Relaxed surfaces of PtCo3Fe8 (I4/mmm)

Miller indices refer to the conventional cell with roughly a = 4.1 Å, c = 17.4 Å. A slab's termination, or an adsorbate's site, needn't be the most stable one. Unless it was free, the lattice is the bulk crystal's, which may come from another functional.

A (001) slab (6 Co, 16 Fe and 2 Pt atoms, net moment 58.2 μB), relaxed in r2SCAN with the first 10 atoms held:
24
Lattice="4.0659 0 0 0 4.0659 0 0 0 30.0525" pbc="T T F"
Fe 2.033 0 12.706
Fe 0 2.033 12.706
Co 0 0 14.253
Pt 2.033 2.033 14.253
Fe 2.033 0 15.8
Fe 0 2.033 15.8
Fe 0 0 17.177
Co 2.033 2.033 17.176
Fe 2.033 0 18.598
Fe 0 2.033 18.598
Fe 2.033 0 7.155
Fe 0 2.033 7.155
Co 0 0 8.462
Fe 2.033 2.033 8.461
Fe 2.033 0 9.915
Fe 0 2.033 9.915
Fe 0 0 11.318
Co 2.033 2.033 11.322
Co 0 0 19.998
Fe 2.033 2.033 19.99
Fe 2.033 0 21.431
Fe 0 2.033 21.431
Co 2.033 2.033 22.772
Pt 0 0 22.883

A (116) slab (18 Co, 48 Fe and 6 Pt atoms, net moment 174.1 μB), relaxed in r2SCAN:
72
Lattice="5.75 0 0 0 12.2436 0 0 0 24.5619" pbc="T T F"
Fe 1.447 0.033 7.077
Fe 4.303 0.033 7.077
Fe 2.875 6.212 7.123
Fe 2.875 10.222 7.073
Pt 2.875 2.134 7.215
Fe 1.377 4.215 7.222
Fe 4.373 4.215 7.222
Fe 1.39 8.207 7.226
Fe 4.36 8.207 7.226
Co 0 2.126 7.326
Co 0 6.209 7.335
Co 0 10.255 7.27
Fe 1.446 10.226 9.13
Fe 4.304 10.226 9.13
Pt 0 0.092 9.201
Co 2.875 0.07 9.194
Co 2.875 4.211 9.229
Fe 1.453 6.207 9.225
Fe 4.297 6.207 9.225
Fe 0 8.231 9.23
Co 2.875 8.228 9.2
Fe 1.448 2.212 9.272
Fe 4.302 2.212 9.272
Fe 0 4.195 9.25
Fe 1.441 8.198 11.21
Fe 4.309 8.198 11.21
Co 0 10.311 11.25
Fe 1.435 0.182 11.314
Fe 4.315 0.182 11.314
Co 0 2.166 11.28
Fe 2.875 2.165 11.282
Fe 1.44 4.187 11.264
Fe 4.31 4.187 11.264
Co 0 6.208 11.255
Fe 2.875 6.212 11.257
Pt 2.875 10.312 11.25
Fe 1.44 6.169 13.248
Fe 4.31 6.169 13.248
Fe 0 0.139 13.305
Co 2.875 0.143 13.307
Fe 1.435 2.164 13.298
Fe 4.315 2.164 13.298
Fe 0 4.186 13.28
Co 2.875 4.184 13.282
Pt 0 8.282 13.311
Co 2.875 8.283 13.312
Fe 1.434 10.396 13.352
Fe 4.316 10.396 13.352
Fe 1.422 0.144 15.337
Fe 4.328 0.144 15.337
Co 0 2.14 15.333
Fe 2.875 2.156 15.312
Fe 1.427 4.139 15.29
Fe 4.323 4.139 15.29
Fe 2.875 10.364 15.332
Co 0 6.281 15.368
Pt 2.875 6.259 15.361
Fe 1.429 8.369 15.432
Fe 4.321 8.369 15.432
Co 0 10.367 15.361
Co 2.875 0.142 17.227
Co 2.875 4.225 17.236
Fe 1.498 2.136 17.34
Fe 4.252 2.136 17.34
Pt 0 4.216 17.347
Co 2.875 8.339 17.292
Fe 1.485 10.387 17.335
Fe 4.265 10.387 17.335
Fe 0 0.138 17.439
Fe 1.428 6.318 17.485
Fe 4.322 6.318 17.485
Fe 0 8.373 17.489

A (100) slab (18 Co, 48 Fe and 6 Pt atoms, net moment 174.1 μB), relaxed in r2SCAN:
72
Lattice="4.0659 0 0 0 17.3796 0 0 0 24.3847" pbc="T T F"
Fe 0 5.793 7.032
Fe 0 11.587 7.032
Pt 0 0 7.144
Fe 2.033 1.562 7.069
Fe 2.033 7.234 7.066
Fe 2.033 10.146 7.066
Fe 2.033 15.818 7.069
Co 0 2.945 7.226
Fe 2.033 4.338 7.161
Fe 2.033 13.042 7.161
Co 0 14.435 7.226
Co 0 8.69 7.279
Co 2.033 0 9.147
Fe 0 1.532 9.117
Fe 2.033 2.92 9.143
Fe 0 4.357 9.139
Co 2.033 5.781 9.123
Fe 0 7.133 9.138
Fe 0 10.247 9.138
Co 2.033 11.599 9.123
Fe 0 13.023 9.139
Fe 2.033 14.459 9.143
Fe 0 15.848 9.117
Pt 2.033 8.69 9.167
Pt 0 0 11.173
Fe 2.033 1.546 11.172
Co 0 2.925 11.174
Fe 2.033 4.349 11.177
Fe 0 5.766 11.182
Fe 2.033 7.145 11.184
Co 0 8.69 11.182
Fe 2.033 10.235 11.184
Fe 0 11.614 11.182
Fe 2.033 13.031 11.177
Co 0 14.454 11.174
Fe 2.033 15.833 11.172
Co 2.033 0 13.203
Fe 0 1.545 13.201
Fe 2.033 2.924 13.203
Fe 0 4.341 13.208
Co 2.033 5.764 13.211
Fe 0 7.143 13.212
Pt 2.033 8.69 13.212
Fe 0 10.236 13.212
Co 2.033 11.615 13.211
Fe 0 13.038 13.208
Fe 2.033 14.456 13.203
Fe 0 15.834 13.201
Pt 0 0 15.218
Fe 2.033 1.557 15.247
Fe 2.033 4.333 15.246
Fe 0 5.77 15.241
Co 0 8.69 15.238
Fe 0 11.61 15.241
Fe 2.033 13.046 15.246
Fe 2.033 15.822 15.247
Co 0 2.909 15.262
Fe 2.033 7.158 15.268
Fe 2.033 10.222 15.268
Co 0 14.471 15.262
Co 2.033 0 17.106
Fe 0 4.352 17.224
Co 2.033 5.745 17.159
Pt 2.033 8.69 17.24
Co 2.033 11.634 17.159
Fe 0 13.028 17.224
Fe 0 1.456 17.319
Fe 0 7.128 17.316
Fe 0 10.251 17.316
Fe 0 15.924 17.319
Fe 2.033 2.897 17.352
Fe 2.033 14.482 17.352

A (101) slab (18 Co, 48 Fe and 6 Pt atoms, net moment 175.3 μB), relaxed in r2SCAN:
72
Lattice="4.0659 0 0 0 17.8489 0 0 0 26.097" pbc="T T F"
Co 0 8.642 7.306
Fe 2.033 10.067 7.504
Fe 0 1.117 7.579
Fe 2.033 2.492 7.755
Fe 0 11.397 7.781
Fe 0 3.8 8.176
Fe 2.033 12.755 8.187
Co 2.033 5.11 8.544
Co 0 14.073 8.571
Fe 0 6.444 8.734
Fe 2.033 15.421 8.726
Pt 2.033 7.943 8.93
Pt 0 16.9 9.084
Fe 2.033 0.554 9.321
Fe 0 9.525 9.441
Co 0 1.924 9.766
Co 2.033 10.879 9.77
Fe 2.033 3.302 10.113
Fe 0 12.246 10.115
Fe 0 4.691 10.43
Fe 2.033 13.634 10.442
Fe 2.033 6.058 10.697
Fe 0 14.976 10.742
Co 0 7.532 11.029
Co 2.033 16.448 11.065
Fe 2.033 9.016 11.344
Fe 0 0.098 11.398
Fe 2.033 1.442 11.716
Fe 0 10.377 11.734
Fe 0 2.833 12.086
Fe 2.033 11.769 12.081
Co 2.033 4.233 12.395
Co 0 13.164 12.418
Fe 0 5.568 12.711
Fe 2.033 14.498 12.732
Pt 2.033 7.072 13.026
Pt 0 15.996 13.071
Fe 0 8.571 13.365
Fe 2.033 17.5 13.386
Co 0 0.987 13.702
Co 2.033 9.905 13.679
Fe 2.033 2.387 14.011
Fe 0 11.3 14.016
Fe 0 3.778 14.381
Fe 2.033 12.692 14.363
Fe 2.033 5.121 14.699
Fe 0 14.053 14.753
Co 0 6.62 15.032
Co 2.033 15.537 15.068
Fe 2.033 8.093 15.355
Fe 0 17.01 15.4
Fe 2.033 0.529 15.667
Fe 0 9.434 15.655
Fe 0 1.918 15.984
Fe 2.033 10.823 15.982
Co 2.033 3.296 16.331
Co 0 12.19 16.327
Fe 2.033 13.543 16.656
Fe 0 4.666 16.776
Pt 2.033 6.169 17.013
Pt 0 15.126 17.167
Fe 0 7.647 17.371
Fe 2.033 16.624 17.363
Co 2.033 8.996 17.526
Co 0 0.109 17.553
Fe 2.033 1.42 17.921
Fe 0 10.314 17.91
Fe 0 2.728 18.342
Fe 2.033 11.671 18.316
Fe 2.033 4.102 18.518
Fe 0 13.002 18.593
Co 2.033 14.427 18.791

A (114) slab (15 Co, 40 Fe and 5 Pt atoms, net moment 145.7 μB), relaxed in r2SCAN with the first 22 atoms held:
60
Lattice="5.75 0 0 2.875 10.42 0 0 0 25.7941" pbc="T T F"
Pt 2.875 7.247 10.706
Co 5.75 7.247 10.706
Fe 1.438 5.163 11.052
Fe 4.313 5.163 11.052
Fe 2.875 3.222 11.491
Co 5.75 3.223 11.491
Fe 1.438 1.244 11.905
Fe 4.313 1.244 11.905
Co 2.875 9.684 12.319
Fe 5.75 9.685 12.32
Fe 4.313 7.744 12.759
Fe 7.188 7.744 12.759
Co 2.875 5.66 13.104
Pt 5.75 5.66 13.104
Fe 1.438 3.577 13.449
Fe 4.313 3.577 13.449
Co 2.875 1.636 13.889
Fe 5.75 1.635 13.888
Fe 4.313 10.077 14.303
Fe 7.188 10.077 14.303
Fe 2.875 8.099 14.718
Co 5.75 8.098 14.717
Fe 1.433 4.337 7.234
Fe 4.32 4.337 7.234
Fe 2.876 2.409 7.504
Co 5.751 2.446 7.653
Fe 1.373 0.458 7.942
Fe 4.38 0.458 7.942
Pt 5.751 8.853 8.348
Co 2.876 8.868 8.458
Fe 4.316 6.776 8.582
Fe 7.186 6.776 8.583
Co 2.876 4.829 9.09
Fe 5.751 4.825 9.089
Fe 1.446 2.82 9.529
Fe 4.306 2.82 9.529
Co 2.876 0.865 9.907
Fe 5.751 0.855 9.931
Fe 4.321 9.337 10.347
Fe 7.18 9.338 10.347
Fe 4.318 6.161 15.188
Fe 7.181 6.161 15.188
Pt 2.874 4.082 15.519
Co 5.749 4.106 15.527
Fe 1.43 1.989 15.86
Fe 4.319 1.989 15.86
Co 5.749 0.029 16.284
Fe 2.874 0.051 16.265
Fe 4.304 8.484 16.68
Fe 7.194 8.484 16.68
Co 2.874 6.488 17.063
Fe 5.749 6.548 17.267
Fe 1.435 4.523 17.605
Fe 4.313 4.523 17.605
Co 2.874 2.405 17.764
Pt 5.749 2.446 17.861
Fe 1.459 0.382 18.246
Fe 4.288 0.382 18.246
Co 5.749 8.901 18.506
Fe 2.874 8.667 18.59

A (112) slab (12 Co, 32 Fe and 4 Pt atoms, net moment 116.8 μB), relaxed in r2SCAN:
48
Lattice="5.75 0 0 0 9.1531 0 0 0 24.2454" pbc="T T F"
Fe 1.53 0.126 7.242
Fe 4.22 0.126 7.242
Fe 2.875 4.733 7.175
Co 0 4.583 7.273
Fe 1.426 2.806 8.008
Fe 4.324 2.806 8.008
Pt 0 7.367 7.957
Co 2.875 7.384 8.114
Co 0 1 8.929
Fe 2.875 0.999 8.946
Fe 1.421 5.456 8.9
Fe 4.329 5.456 8.9
Co 2.875 3.677 9.843
Fe 1.414 8.342 9.846
Fe 4.336 8.342 9.846
Fe 0 3.655 9.86
Fe 1.435 1.872 10.771
Fe 4.315 1.872 10.771
Co 0 6.441 10.78
Pt 2.875 6.446 10.769
Fe 1.44 4.522 11.639
Fe 4.31 4.522 11.639
Fe 0 0.068 11.663
Co 2.875 0.065 11.65
Co 0 2.766 12.595
Fe 2.875 2.763 12.582
Fe 1.435 7.463 12.606
Fe 4.315 7.463 12.606
Fe 1.44 0.96 13.475
Fe 4.31 0.96 13.475
Pt 0 5.539 13.476
Co 2.875 5.544 13.465
Fe 1.461 3.642 14.4
Fe 4.289 3.642 14.4
Co 0 8.308 14.403
Fe 2.875 8.33 14.386
Fe 0 1.833 15.299
Co 2.875 1.831 15.317
Fe 1.454 6.528 15.346
Fe 4.296 6.528 15.346
Co 0 4.601 16.131
Fe 1.449 0.026 16.237
Fe 4.301 0.026 16.237
Pt 2.875 4.618 16.289
Fe 1.345 2.706 17.003
Fe 4.405 2.706 17.003
Co 2.875 7.402 16.972
Fe 0 7.252 17.07

A (103) slab (12 Co, 32 Fe and 4 Pt atoms, net moment 115.9 μB), relaxed in r2SCAN with the first 15 atoms held:
48
Lattice="4.0659 0 0 -2.0329 10.6164 0 0 0 27.4754" pbc="T T F"
Fe 0 2.389 12.045
Fe 2.033 5.846 11.989
Fe 0 9.547 12.102
Co 0 0.057 12.892
Co 2.033 3.553 12.862
Co 0 7.113 12.877
Fe 2.033 1.221 13.709
Fe 0 4.679 13.653
Fe 2.033 8.379 13.766
Fe 0 2.384 14.526
Pt 2.033 5.945 14.541
Fe 0 9.506 14.557
Fe 2.033 3.511 15.317
Fe 0 0.053 15.373
Fe 0 7.211 15.43
Fe 0 2.469 7.271
Fe 2.033 3.669 7.932
Fe 0 6.944 7.931
Pt 2.033 10.557 7.948
Fe 2.033 8.178 8.644
Fe 2.033 1.259 8.69
Fe 0 4.686 8.812
Co 2.033 5.869 9.524
Co 0 9.433 9.532
Co 0 2.406 9.591
Fe 0 7.023 10.292
Fe 0 0.093 10.406
Fe 2.033 3.551 10.4
Fe 2.033 1.225 11.207
Fe 0 4.717 11.224
Pt 2.033 8.277 11.209
Co 2.033 1.22 16.18
Co 0 4.778 16.208
Co 2.033 8.332 16.21
Fe 0 2.35 16.98
Fe 0 9.514 17
Fe 2.033 6.021 17.086
Fe 0 0.04 17.823
Fe 0 7.179 17.863
Pt 2.033 3.62 17.99
Fe 2.033 1.16 18.724
Fe 0 4.906 18.751
Fe 2.033 8.334 18.778
Co 0 2.336 19.312
Co 2.033 6.05 19.422
Co 0 9.504 19.376
Fe 2.033 10.601 20.146
Fe 0 7.23 20.195

A (110) slab (12 Co, 32 Fe and 4 Pt atoms, net moment 117.7 μB), relaxed in r2SCAN with the first 24 atoms held:
48
Lattice="5.75 0 0 -2.875 8.6898 0 0 0 24.2826" pbc="T T F"
Fe 1.438 1.547 9.985
Fe 4.313 1.547 9.985
Fe -1.438 4.345 9.985
Fe 1.438 4.345 9.985
Fe -1.438 7.143 9.985
Fe 1.438 7.143 9.985
Co 0 0 11.423
Pt 2.875 0 11.423
Fe 0 2.924 11.423
Co 2.875 2.923 11.423
Co 0 5.767 11.423
Fe 2.875 5.766 11.423
Fe 1.438 1.547 12.86
Fe 4.313 1.547 12.86
Fe -1.438 4.345 12.86
Fe 1.438 4.345 12.86
Fe -1.438 7.143 12.86
Fe 1.438 7.143 12.86
Pt 0 0 14.298
Co 2.875 0 14.298
Co 0 2.923 14.298
Fe 2.875 2.924 14.298
Fe 0 5.766 14.298
Co 2.875 5.767 14.298
Fe 1.606 1.524 7.135
Fe 4.144 1.524 7.135
Fe -1.269 7.166 7.135
Fe 1.269 7.166 7.135
Fe -1.438 4.345 7.187
Fe 1.438 4.345 7.187
Pt 0 0 8.482
Co 0 2.908 8.508
Fe 2.875 2.937 8.536
Fe 0 5.753 8.536
Co 2.875 5.781 8.508
Co 2.875 0 8.553
Fe -1.438 4.345 15.746
Fe 1.438 4.345 15.746
Fe 1.438 1.548 15.803
Fe 4.312 1.548 15.803
Fe -1.437 7.142 15.803
Fe 1.437 7.142 15.803
Co 0 0 17.035
Co 2.875 2.97 17.041
Co 0 5.72 17.041
Pt 2.875 0 17.168
Fe 0 2.952 17.2
Fe 2.875 5.737 17.2

A (105) slab (12 Co, 32 Fe and 4 Pt atoms, net moment 117.1 μB), relaxed in r2SCAN with the first 19 atoms held:
48
Lattice="4.0659 0 0 -2.0329 13.3729 0 0 0 24.5472" pbc="T T F"
Fe 2.033 0.471 10.267
Pt 0 11.293 10.413
Fe 0 8.743 10.558
Co 0 6.304 10.833
Fe 0 3.834 11.073
Fe 0 1.366 11.314
Fe 2.033 12.299 11.589
Co 2.033 9.748 11.734
Fe 2.033 7.198 11.879
Fe 2.033 4.758 12.153
Fe 2.033 2.289 12.394
Co 0 13.193 12.634
Fe 0 10.754 12.91
Pt 0 8.203 13.055
Fe 0 5.652 13.2
Co 0 3.213 13.475
Fe 0 0.744 13.715
Fe 2.033 11.648 13.956
Fe 2.033 9.208 14.231
Fe 2.034 8.409 7.264
Fe 2.034 3.495 7.626
Co 2.034 5.951 7.563
Pt 2.034 0.888 7.862
Fe 0 11.734 7.917
Co 0 9.341 8.286
Fe 0.001 6.927 8.389
Fe 0.001 4.454 8.613
Fe 0 2.011 8.883
Fe 2.033 10.33 9.109
Co 2.033 12.818 9.075
Fe 2.034 7.847 9.523
Fe 2.033 5.359 9.768
Co 2.033 2.923 9.986
Co 2.033 6.678 14.374
Fe 2.033 4.116 14.487
Fe 2.033 1.677 14.779
Fe 0 12.594 15.039
Co 0 10.102 15.288
Fe 0 7.653 15.611
Pt -0.001 5.111 15.76
Fe -0.001 2.542 15.925
Co -0.001 0.14 16.124
Fe 2.033 11.102 16.228
Fe 2.032 8.662 16.606
Co 2.032 3.585 16.732
Fe 2.033 6.227 16.718
Fe 2.032 1.202 17.075
Fe 0 12.01 17.293

A (107) slab (15 Co, 40 Fe and 5 Pt atoms, net moment 146.5 μB), relaxed in r2SCAN with the first 24 atoms held:
60
Lattice="4.0659 0 0 -2.0329 16.674 0 0 0 24.554" pbc="T T F"
Fe 0 14.01 10.288
Fe 0 16.463 10.404
Fe 2.033 2.264 10.557
Co 2.033 4.741 10.711
Fe 2.033 7.193 10.826
Pt 2.033 9.734 11.087
Fe 2.033 12.275 11.348
Co 2.033 14.727 11.463
Fe 0 0.529 11.617
Fe 0 3.005 11.77
Fe 0 5.458 11.886
Co 0 7.999 12.147
Fe 0 10.54 12.407
Fe 0 12.993 12.523
Fe 0 15.468 12.676
Co 2.033 1.27 12.83
Fe 2.033 3.722 12.945
Pt 2.033 6.264 13.206
Fe 2.033 8.805 13.467
Co 2.033 11.257 13.582
Fe 2.033 13.733 13.736
Fe 2.033 16.209 13.889
Fe 0 1.987 14.005
Co 0 4.529 14.266
Fe 0 2.405 7.194
Co 0 4.822 7.431
Fe 0 7.261 7.448
Fe 0 9.805 7.576
Fe 0 12.253 7.789
Fe 2.033 0.727 8.19
Fe 2.033 3.236 8.237
Co 0 14.92 8.152
Fe 2.033 5.735 8.391
Co 2.033 8.186 8.586
Fe 2.033 10.68 8.666
Pt 2.033 13.226 8.894
Fe 2.033 15.804 9.115
Co 0 1.514 9.356
Fe 0 3.964 9.528
Fe 0 6.455 9.65
Fe 0 8.923 9.755
Co 0 11.456 10.033
Fe 0 7.072 14.541
Fe 0 9.541 14.641
Fe 0 12.038 14.771
Co 0 14.477 14.946
Fe 2.033 0.27 15.055
Pt 2.033 2.791 15.379
Fe 2.033 5.332 15.632
Co 2.033 7.812 15.707
Fe 2.033 10.257 15.899
Fe 2.033 12.739 16.067
Fe 2.033 15.198 16.167
Co 0 1.036 16.272
Fe 0 3.748 16.513
Fe 0 6.186 16.723
Fe 0 8.73 16.843
Co 0 11.166 16.865
Fe 0 13.568 17.172
Pt 0 16.126 17.362

A (102) slab (18 Co, 48 Fe and 6 Pt atoms, net moment 173.9 μB), relaxed in r2SCAN:
72
Lattice="4.0659 0 0 0 19.188 0 0 0 25.7982" pbc="T T F"
Fe 2.033 1.452 7.289
Fe 2.033 11.034 7.285
Fe 0 12.317 7.766
Co 0 2.669 7.897
Fe 2.033 3.912 8.392
Pt 2.033 8.669 8.383
Fe 2.033 13.551 8.393
Co 2.033 18.474 8.488
Fe 0 5.257 8.828
Fe 0 0.543 8.879
Fe 0 10.089 8.895
Co 0 14.759 9.025
Fe 2.033 6.433 9.455
Fe 2.033 16.022 9.467
Fe 2.033 1.805 9.6
Co 2.033 11.407 9.575
Pt 0 17.414 9.959
Co 0 7.823 10.119
Fe 0 3.089 10.194
Fe 0 12.665 10.186
Co 2.033 4.373 10.782
Fe 2.033 9.257 10.762
Fe 2.033 13.956 10.782
Fe 2.033 18.852 10.777
Fe 0 5.606 11.317
Fe 0 15.234 11.332
Co 0 0.931 11.373
Fe 0 10.511 11.363
Fe 2.033 2.219 12.013
Pt 2.033 6.994 11.976
Fe 2.033 11.803 12.012
Co 2.033 16.598 11.958
Fe 0 17.984 12.53
Fe 0 3.52 12.609
Fe 0 8.4 12.597
Co 0 13.103 12.608
Fe 2.033 0.043 13.189
Co 2.033 9.648 13.19
Fe 2.033 14.351 13.201
Fe 2.033 4.767 13.268
Fe 0 1.344 13.785
Co 0 6.153 13.84
Fe 0 10.948 13.787
Pt 0 15.757 13.823
Co 2.033 2.632 14.425
Fe 2.033 12.24 14.435
Fe 2.033 7.518 14.467
Fe 2.033 17.145 14.481
Fe 0 3.899 15.021
Fe 0 8.795 15.016
Fe 0 13.494 15.036
Co 0 18.378 15.016
Fe 2.033 0.474 15.604
Fe 2.033 10.086 15.612
Co 2.033 14.928 15.679
Pt 2.033 5.337 15.84
Fe 0 1.759 16.199
Co 0 11.344 16.223
Fe 0 6.73 16.331
Fe 0 16.318 16.343
Co 2.033 7.992 16.773
Fe 2.033 3.02 16.919
Fe 2.033 12.662 16.903
Fe 2.033 17.494 16.97
Co 0 4.277 17.311
Fe 0 9.2 17.405
Pt 0 14.082 17.415
Fe 0 18.839 17.406
Co 2.033 0.894 17.901
Fe 2.033 10.434 18.032
Fe 0 2.111 18.509
Fe 0 11.717 18.513

A (211) slab (18 Co, 48 Fe and 6 Pt atoms, net moment 176.8 μB), relaxed in r2SCAN with the first 28 atoms held:
72
Lattice="9.0916 0 0 2.7275 8.7372 0 0 0 24.9097" pbc="T T F"
Fe 4.546 3.381 10.423
Fe 9.092 2.012 10.566
Co 4.546 0.473 10.727
Fe 2.727 7.672 10.888
Fe 7.273 6.302 11.031
Fe 2.727 4.889 11.179
Co 7.273 3.475 11.327
Fe 2.727 2.106 11.47
Pt 7.273 0.568 11.631
Fe 5.455 7.766 11.792
Co 10.001 6.398 11.935
Fe 5.455 4.984 12.083
Fe 10.001 3.57 12.231
Fe 5.455 2.201 12.374
Co 0.909 0.662 12.535
Fe 8.182 7.861 12.696
Fe 3.637 6.491 12.84
Fe 8.182 5.078 12.987
Co 3.637 3.664 13.135
Fe 8.182 2.296 13.279
Pt 3.637 0.757 13.44
Fe 10.91 7.955 13.601
Co 6.364 6.587 13.744
Fe 1.818 5.173 13.892
Fe 6.364 3.76 14.04
Fe 1.818 2.39 14.183
Co 6.364 0.851 14.344
Fe 4.546 8.05 14.505
Co 2.821 0.012 7.323
Fe 10.042 7.339 7.416
Fe 5.593 5.936 7.459
Fe 10.038 4.504 7.669
Fe 0.937 1.618 7.846
Co 5.449 3.108 7.833
Pt 5.449 0.2 7.981
Fe 3.636 7.399 8.11
Co 8.23 5.972 8.367
Fe 8.156 3.16 8.514
Fe 3.669 4.612 8.463
Fe 3.625 1.869 8.724
Co 8.24 0.275 8.932
Fe 6.411 7.478 9.077
Fe 10.926 6.105 9.214
Fe 6.379 4.694 9.365
Co 1.815 3.276 9.504
Fe 6.356 1.885 9.615
Pt 1.825 0.374 9.838
Fe 9.077 7.595 9.947
Co 4.546 6.214 10.123
Fe 9.087 4.789 10.284
Fe 9.111 6.685 14.634
Fe 4.553 5.275 14.78
Co 9.085 3.845 14.953
Fe 4.559 2.479 15.106
Pt 9.075 0.96 15.282
Fe 7.27 8.154 15.425
Co 2.733 6.79 15.57
Fe 7.272 5.362 15.685
Fe 2.708 3.967 15.849
Co 2.667 1.069 16.138
Fe 7.243 2.55 16.098
Fe 9.987 8.234 16.352
Fe 5.497 6.863 16.535
Fe 9.982 5.486 16.606
Co 5.407 4.067 16.69
Fe 0.89 2.741 16.908
Pt 5.376 1.11 17.028
Co 8.186 6.964 17.199
Fe 3.714 8.346 17.151
Fe 3.602 5.527 17.406
Fe 8.093 4.272 17.594
Fe 3.57 2.76 17.671

A (001) slab (24 Co, 64 Fe and 8 Pt atoms, net moment 231.4 μB), relaxed in r2SCAN:
96
Lattice="5.75 0 0 0 11.5001 0 0 0 31.5996" pbc="T T F"
Pt 0 0.003 7.231
Pt 2.875 2.872 7.231
Co 2.875 0.057 7.34
Co 0 2.818 7.34
Fe 1.351 4.352 8.596
Fe 4.399 4.352 8.596
Fe 1.524 10.023 8.596
Fe 4.226 10.023 8.596
Fe 1.438 1.438 8.688
Fe 4.313 1.438 8.688
Fe 1.438 7.188 8.712
Fe 4.313 7.188 8.712
Co 2.875 2.912 10.048
Co 0 5.76 10.03
Fe 2.875 5.768 10.011
Fe 0 8.607 10.011
Co 2.875 8.616 10.03
Co 0 11.464 10.048
Fe 0 2.906 10.068
Fe 2.875 11.469 10.068
Fe 1.438 1.438 11.448
Fe 4.313 1.438 11.448
Fe 1.444 4.322 11.455
Fe 4.306 4.322 11.455
Fe 1.438 7.188 11.462
Fe 4.313 7.188 11.462
Fe 1.431 10.053 11.455
Fe 4.319 10.053 11.455
Co 0 2.877 12.884
Fe 2.875 2.876 12.88
Fe 0 5.752 12.875
Co 2.875 5.752 12.878
Co 0 8.623 12.878
Fe 2.875 8.623 12.875
Fe 0 11.499 12.88
Co 2.875 11.498 12.884
Fe 1.438 1.438 14.249
Fe 4.313 1.438 14.249
Fe 1.437 4.312 14.253
Fe 4.313 4.312 14.253
Fe 1.438 7.188 14.256
Fe 4.313 7.188 14.256
Fe 1.438 10.063 14.253
Fe 4.312 10.063 14.253
Co 0 0 15.802
Pt 2.875 0 15.802
Pt 0 2.875 15.802
Co 2.875 2.875 15.802
Co 0 5.75 15.798
Pt 2.875 5.75 15.798
Pt 0 8.625 15.798
Co 2.875 8.625 15.798
Fe 1.438 1.438 17.344
Fe 4.313 1.438 17.344
Fe 1.438 4.313 17.346
Fe 4.312 4.313 17.346
Fe 1.437 10.062 17.346
Fe 4.313 10.062 17.346
Fe 1.438 7.188 17.35
Fe 4.313 7.188 17.35
Fe 0 0.002 18.725
Co 2.875 0.002 18.721
Co 0 2.873 18.721
Fe 2.875 2.873 18.725
Fe 0 5.749 18.72
Co 2.875 5.748 18.715
Co 0 8.627 18.715
Fe 2.875 8.626 18.72
Fe 1.438 1.438 20.138
Fe 4.313 1.438 20.138
Fe 1.431 4.303 20.144
Fe 4.319 4.303 20.144
Fe 1.444 10.072 20.144
Fe 4.306 10.072 20.144
Fe 1.438 7.188 20.152
Fe 4.313 7.188 20.152
Fe 2.875 5.719 21.531
Fe 0 8.656 21.531
Co 0 0.01 21.569
Fe 2.875 0.018 21.589
Fe 0 2.857 21.589
Co 2.875 2.866 21.569
Co 0 5.713 21.551
Co 2.875 8.662 21.551
Fe 1.438 1.438 22.888
Fe 4.313 1.438 22.888
Fe 1.438 7.188 22.912
Fe 4.313 7.188 22.912
Fe 1.524 4.273 23.004
Fe 4.226 4.273 23.004
Fe 1.351 10.102 23.004
Fe 4.399 10.102 23.004
Co 2.875 5.807 24.259
Co 0 8.568 24.259
Pt 0 5.754 24.369
Pt 2.875 8.622 24.369
